Relaxed structures: amorphous As24Ge11.5Ga10S54.5

A learned potential made each cell by melting and quenching, and set its density. DFT then relaxed only the atoms.

A cell of the glass (As20Ga8Ge9S44), relaxed in r2SCAN-D3:
81
Lattice="12.8627 0 0 0 12.8627 0 0 0 12.8627" pbc="T T T"
Ge 1.514 7.246 0.019
S 9.585 10.173 0.132
As 1.406 0.131 0.157
S 0.236 5.21 0.197
As 7.579 11.222 0.323
Ga 2.187 3.938 0.445
As 8.962 6.738 0.415
S 12.249 12.293 0.767
S 2.523 11.222 1.291
Ga 0.283 10.355 1.443
S 5.361 8.589 1.474
S 1.863 1.881 1.657
S 3.497 5.066 1.863
As 11.52 7.569 2.22
As 8.929 5.182 2.377
As 2.292 6.872 2.382
As 0.138 5.583 2.542
S 6.763 5.336 3.06
S 8.467 8.613 3.082
Ga 6.433 7.664 3.203
S 11.424 2.184 3.338
S 12.752 9.157 3.27
As 3.01 12.012 3.483
As 9.065 12.309 3.456
Ge 0.7 1.71 3.647
S 5.894 1.342 3.913
As 9.794 6.98 3.903
As 6.562 11.981 3.904
S 3.216 9.896 4.234
S 0.912 12.4 4.226
S 2.065 3.059 4.684
S 9.895 10.743 4.821
As 10.01 1.269 4.911
S 5.417 7.48 5.214
Ga 6.519 5.339 5.438
S 11.895 4.779 5.811
S 1.589 7.253 5.838
Ge 5.484 1.966 5.998
S 4.785 4.053 6.028
Ga 4.853 9.71 5.956
S 6.56 11.181 5.979
As 11.183 12.155 6.011
Ge 1.585 9.607 6.299
S 8.472 4.941 6.43
Ga 0.855 3.653 6.495
S 10.909 8.235 6.599
S 3.791 0.6 6.72
Ge 12.527 6.679 6.709
S 7.244 1.447 7.259
S 0.028 1.59 7.342
S 3.496 9.598 7.707
S 9.871 12.307 7.856
Ge 7.96 3.435 8.001
S 2.285 4.393 8.116
Ga 10.873 1.224 8.739
Ge 11.305 8.295 8.796
As 3.806 1.105 8.862
S 12.478 6.434 8.954
S 12.634 10.025 9.086
S 6.295 4.298 9.222
As 1.124 1.536 9.295
S 9.764 3.098 9.255
As 4.234 11.701 9.935
As 1.183 3.898 9.99
S 9.508 8.071 10.058
S 12.313 0.707 10.479
Ga 1.297 9.287 10.557
As 9.168 10.185 10.719
S 2.177 11.364 10.708
S 2.541 7.437 10.937
As 6.52 1.232 11.135
S 2.977 3.398 11.28
As 6.787 9.807 11.268
Ge 6.868 4.592 11.353
S 8.989 5.117 11.722
S 5.465 6.221 11.821
S 4.822 12.818 11.91
S 8.348 0.169 11.995
S 12.839 8.878 12.516
S 6.212 2.869 12.655
Ge 6.742 7.792 12.743

A cell of the glass (As18Ga8Ge9S42), relaxed in r2SCAN-D3:
77
Lattice="12.6465 0 0 0 12.6465 0 0 0 12.6465" pbc="T T T"
S 4.068 5.814 0.079
As 12.029 1.115 0.271
S 3.752 12.329 0.371
Ga 6.357 9.079 0.469
S 7.923 10.642 0.635
S 7.314 3.774 0.929
S 7.421 7.153 1.024
As 0.846 10.661 0.972
S 4.208 9.23 1.459
S 10.848 8.425 1.663
Ge 3.621 7.023 1.932
As 2.082 12.619 1.92
Ga 9.293 1.026 2.045
S 1.438 6.795 2.083
S 4.149 2.719 2.193
Ge 9.177 9.814 2.255
S 7.108 0.681 2.462
As 10.472 6.417 2.535
Ge 6.279 2.709 2.671
S 10.446 11.668 2.659
S 10.269 2.85 3.043
S 1.059 3.269 3.163
Ge 7.991 6.728 3.477
S 4.908 6.537 3.63
As 3.301 11.32 3.652
S 8.062 8.994 3.952
Ge 12.073 2.269 4.146
Ga 2.978 2.407 4.116
Ga 0.992 7.614 4.133
S 1.176 9.951 4.271
S 6.879 3.768 4.582
S 11.434 6.863 4.644
S 0.053 0.285 4.815
Ga 10.727 11.857 4.952
S 3.481 0.346 5.055
S 9.053 0.584 5.562
Ga 4.207 7.424 5.636
S 2.928 3.846 5.858
S 1.973 7.148 6.146
As 6.539 2.376 6.33
Ga 11.064 5.232 6.305
S 4.374 9.563 6.26
S 10.704 10.02 6.266
S 11.906 3.102 6.386
Ga 2.119 9.554 6.362
S 8.881 5.221 6.694
S 5.57 6.005 6.949
Ge 10.078 1.702 7.127
Ge 4.693 3.856 7.144
As 8.334 3.388 7.886
S 1.339 10.99 7.907
S 12.105 6.484 8.035
Ge 11.764 10.918 7.965
S 7.103 8.212 8.17
S 3.905 0.947 8.402
S 11.027 0.347 8.688
As 7.068 11.776 8.725
S 3.804 4.184 9.207
As 5.563 6.972 9.218
As 10.436 7.624 9.294
As 4.673 11.695 9.334
As 0.263 5.133 9.737
S 11.495 9.523 9.781
As 7.634 9.621 9.881
As 4.078 2.224 10.26
S 6.352 2.174 10.344
As 11.071 3.523 10.389
S 7.01 5.66 10.508
As 6.414 0 10.916
S 5.677 9.194 10.964
As 11.69 6.689 11.333
S 0.215 2.582 11.351
S 0.07 11.854 11.834
S 10.361 4.999 11.995
As 2.981 10.348 12.334
S 9.841 1.172 12.458
Ge 6.278 5.517 12.645

A cell of the glass (As20Ga8Ge9S44), relaxed in r2SCAN-D3:
81
Lattice="12.8627 0 0 0 12.8627 0 0 0 12.8627" pbc="T T T"
S 6.101 4.733 0.068
As 7.076 12.134 0.167
As 0.708 5.448 0.347
Ga 9.496 2.615 0.683
S 9.928 4.866 0.718
As 1.213 10.417 0.751
As 8.246 10.325 1.484
As 3.563 10.425 1.64
As 3.736 7.98 1.95
S 7.85 2.128 2.107
S 11.321 2.117 2.125
Ge 6.616 3.99 2.059
As 0.462 0.809 2.222
As 1.241 7.825 2.274
S 10.264 7.885 2.358
S 1.1 5.558 2.525
S 6.604 9.233 2.551
Ga 9.878 5.786 2.936
S 7.535 5.613 3.33
S 12.241 11.99 3.295
S 4.888 3.595 3.383
Ge 8.667 11.799 3.383
Ge 10.505 0.553 3.629
S 6.531 12.565 3.774
S 3.287 10.789 3.853
S 1.255 1.907 3.985
Ga 5.524 10.478 4.138
S 11.113 4.786 4.5
Ga 10.346 8.647 4.452
Ga 6.214 4.506 4.972
S 9.642 10.765 5.041
S 12.398 8.504 5.315
S 10.892 1.45 5.615
As 0.22 0.813 5.742
S 7.576 2.733 5.744
Ga 12.258 6.33 5.677
Ga 6.455 0.712 5.815
S 8.665 7.921 5.852
S 5.944 9.622 6.19
S 4.285 1.153 6.254
S 1.534 5.737 6.314
S 5.343 5.908 6.435
As 8.804 5.894 6.604
S 0.627 2.561 7.135
As 3.963 9.926 7.11
S 7.785 12.348 7.165
Ge 3.95 12.357 7.637
S 10.919 5.871 7.703
As 8.151 2.898 7.957
As 6.825 6.402 8.079
Ge 1.427 6.247 8.423
S 1.854 12.279 8.414
S 0.555 8.284 8.817
As 7.529 0.718 8.942
Ge 1.36 1.512 8.946
Ge 11.324 7.584 9.105
S 9.771 9.161 9.244
As 6.674 4.318 9.346
S 4.371 9.462 9.289
S 3.388 6.098 9.514
S 5.276 12.835 9.513
S 0.354 4.696 9.732
S 3.238 2.431 9.762
As 6.207 10.667 9.818
S 8.666 4.863 10.266
Ge 2.408 4.346 10.486
S 12.683 1.401 10.564
As 12.582 12.012 10.778
S 11.162 6.754 11.165
Ge 9.774 8.471 11.408
S 9.317 1.761 11.48
As 9.049 12.387 11.468
S 1.749 11.649 11.862
S 5.762 10.561 11.984
Ga 8.102 5.606 12.313
S 7.849 7.877 12.264
As 1.442 8.009 12.512
S 3.665 7.663 12.569
S 11.221 9.687 12.65
S 2.544 4.293 12.717
As 11.085 11.93 12.791

A cell of the glass (As18Ga8Ge9S43), relaxed in r2SCAN-D3:
78
Lattice="12.7033 0 0 0 12.7033 0 0 0 12.7033" pbc="T T T"
Ge 8.917 1.277 0.02
S 3.477 9.909 0.172
S 12.48 10.098 0.221
Ge 8.025 10.85 0.153
S 7.049 0.057 0.617
S 3.203 0.84 0.824
As 5.718 5.449 0.921
As 12.616 2.562 1.244
Ga 8.897 5.155 1.282
S 7.857 3.054 1.463
Ge 2.449 5.304 1.507
S 11.1 5.14 1.737
S 8.456 9.454 1.827
As 1.224 0.542 1.892
S 1.477 7.37 1.907
S 1.393 3.652 2.597
S 4.322 5.42 2.741
S 8.221 6.589 2.885
S 10.434 12.289 2.999
Ge 3.414 8.363 3.127
Ga 10.436 6.713 3.189
S 11.632 8.683 3.26
Ge 9.954 10.081 3.328
As 2.633 10.898 3.477
Ge 7.76 2.336 3.642
S 5.591 1.732 3.749
S 5.946 10.167 3.881
As 9.399 0.7 4.695
S 11.009 2.29 4.943
S 0.923 11.106 4.915
S 7.984 4.134 4.962
As 4.42 11.357 5.137
S 2.442 7.46 5.189
S 11.181 5.92 5.271
S 9.252 9.554 5.477
Ge 5.05 2.165 5.881
S 6.386 7.46 5.882
As 6.859 9.63 5.878
S 4.71 4.366 5.97
As 9.899 3.946 6.052
Ga 1.614 9.405 6.117
S 3.172 1.115 6.36
Ga 10.577 7.781 6.473
Ga 4.268 7.793 6.623
S 6.819 1.324 6.988
S 3.671 10.011 7.108
S 12.465 8.677 7.512
S 10.575 11.661 8.147
Ge 4.366 4.684 8.154
S 9.471 6.92 8.227
Ga 3.085 1.524 8.625
S 3.945 6.796 8.596
S 2.521 3.686 8.82
S 7.042 10.952 9.027
Ge 6.477 2.069 9.079
S 1.345 0.098 9.181
S 6.324 4.275 9.197
As 11.677 10.035 9.21
Ga 8.886 12.073 9.657
As 9.786 8.386 9.86
As 7.265 8.915 9.874
S 4.831 0.932 9.957
S 8.486 1.63 10.038
As 12.565 0.842 10.638
S 12.125 4.221 10.697
S 1.186 7.476 10.797
S 9.793 11.296 11.606
As 0.978 2.856 11.693
As 3.225 5.037 11.833
S 8.729 5.682 11.752
As 3.056 11.88 11.932
As 12.543 6.02 11.983
S 6.747 9.22 12.01
As 10.29 7.237 12.06
S 4.594 6.809 12.188
As 0.669 12.032 12.539
S 4.868 3.643 12.569
Ga 1.595 8.679 12.668

A cell of the glass (As20Ga8Ge10S45), relaxed in r2SCAN-D3:
83
Lattice="12.9681 0 0 0 12.9681 0 0 0 12.9681" pbc="T T T"
Ge 11.409 4.711 0.145
As 7.938 6.992 0.105
Ga 3.726 2.082 0.219
S 6.875 3.313 0.69
Ga 11.671 9.143 0.807
S 9.638 1.571 1.046
Ge 0.851 6.984 1.242
S 3.642 10.507 1.289
As 0.407 0.019 1.421
S 9.58 9.442 1.472
Ge 5.823 10.034 1.457
Ga 1.306 3.67 1.776
S 6.493 7.768 1.754
Ge 10.836 3.119 2.022
As 4.958 6.059 2.12
S 3.403 3.089 2.171
S 0.494 8.927 2.241
S 12.822 1.981 2.605
S 0.481 5.483 2.802
As 8.735 5.552 3.014
S 6.966 11.012 3.049
As 6.44 4.68 3.623
S 10.047 3.843 3.954
S 4.27 8.973 4.034
S 11.066 11.632 4.531
S 8.592 7.125 4.609
S 3.396 5.753 4.696
Ge 1.252 8.359 4.67
Ge 5.674 10.51 4.887
S 1.529 10.567 5.185
S 4.821 12.585 5.241
S 11.921 8.179 5.477
S 2.64 2.397 5.59
As 6.789 6.136 5.604
As 9.173 11.055 5.62
Ge 4.622 7.411 5.678
Ga 12.417 10.466 5.908
S 7.666 1.369 6.368
Ga 2.676 4.505 6.416
S 0.303 4.862 6.377
S 6.628 9.562 6.566
As 9.483 0.198 6.916
As 12.56 2.702 7.1
As 6.025 12.901 7.116
As 5.816 3.677 7.311
Ga 12.309 6.807 7.321
As 2.674 1.111 7.4
As 9.418 4.522 7.397
Ge 3.242 8.156 7.733
S 3.238 10.434 7.672
As 9.903 10.061 7.896
S 11.966 10.846 8.085
S 4.085 4.916 8.175
S 10.21 6.45 8.238
As 4.875 1.666 8.518
S 10.887 3.092 8.565
S 1.083 2.197 8.715
S 7.51 4.386 8.747
S 8.712 11.941 8.765
As 1.02 7.678 8.948
As 4.725 10.362 9.37
S 4.642 8.11 9.506
S 1.155 5.53 9.582
S 8.118 1.587 10.499
S 2.92 11.111 10.647
As 9.279 12.73 10.935
S 11.443 0.475 11.028
S 6.474 6.37 11.518
S 3.963 3.849 11.61
S 9.89 4.569 11.564
Ga 2.073 5.307 11.582
S 12.519 10.464 12.169
Ga 8.657 2.808 12.33
As 8.694 9.265 12.353
S 0.514 3.763 12.549
S 6.83 10.493 12.468
Ge 3.599 11.97 12.541
S 5.215 0.5 12.663
S 1.835 0.607 12.677
S 12.026 6.91 12.768
Ge 5.551 4.907 12.927
S 2.616 7.044 12.911
As 11.379 12.261 12.95

A cell of the glass (As20Ga8Ge9S44), relaxed in r2SCAN-D3:
81
Lattice="12.8627 0 0 0 12.8627 0 0 0 12.8627" pbc="T T T"
Ga 12.185 7.289 0.066
S 10.414 5.755 0.453
Ge 9.971 3.335 0.63
S 11.35 12.438 0.621
Ge 3.665 4.163 1.112
S 4.662 6.226 1.137
S 10.553 8.814 1.151
Ge 1.65 9.373 1.242
S 5.433 2.8 1.251
S 1.169 7.199 1.282
S 1.96 0.405 1.726
S 3.642 9.771 2.032
Ge 0.082 12.312 2.175
As 9.796 6.907 2.294
S 1.973 4.085 2.504
S 0.196 10.155 2.779
S 8.294 0.684 2.932
As 6.108 0.218 3.412
S 10.82 3.916 3.631
As 11.796 5.953 3.626
S 12.081 0.333 4.064
As 8.632 4.257 4.231
Ga 3.079 9.596 4.192
As 10.209 10.649 4.312
As 5.665 2.434 4.513
Ga 2.984 4.04 4.523
S 4.777 5.415 4.667
Ge 8.736 12.55 4.901
S 1.884 7.876 5.045
S 3.586 1.952 5.078
S 5.123 9.005 5.055
S 8.861 8.976 5.163
S 2.368 11.576 5.347
S 6.641 11.928 5.284
Ge 3.938 7.235 5.587
Ge 0.218 12.153 5.794
As 11.31 6.498 5.977
S 1.4 4.781 6.091
As 8.929 5.866 6.143
S 11.572 10.352 6.13
Ge 8.518 2.768 6.208
S 9.804 0.991 6.367
As 11.905 4.122 6.641
S 6.42 2.328 6.67
Ge 9.335 9.516 7.265
S 0.182 0.762 7.407
As 3.265 10.736 7.557
S 9.42 4.209 7.723
S 4.273 6.93 7.801
S 8.046 11.027 8.052
As 1.967 4.248 8.257
S 3.645 12.667 8.515
S 9.69 7.815 8.569
S 1.317 10.3 8.565
As 2.224 6.715 8.707
S 12.611 4.228 8.796
Ga 1.4 12.531 8.993
S 8.923 1.019 9.706
S 11.276 10.986 9.925
Ga 9.139 11.66 10.017
Ga 10.952 8.832 10.173
As 5.331 5.572 10.324
S 5.928 2.49 10.363
As 6.046 8.034 10.416
S 12.476 7.365 10.752
S 1.142 0.764 11.009
As 3.14 6.558 11.029
S 4.046 8.717 11.114
As 7.748 1.808 11.448
S 8.784 3.8 11.461
As 11.794 1.001 11.724
S 2.887 3.551 11.983
S 8.217 10.865 11.994
Ga 4.558 1.934 12.105
As 9.119 8.859 12.09
S 4.458 12.573 12.062
S 1.328 10.296 12.158
Ga 2.341 12.281 12.596
S 12.168 2.976 12.656
As 6.353 5.662 12.666
As 6.835 8.132 12.764
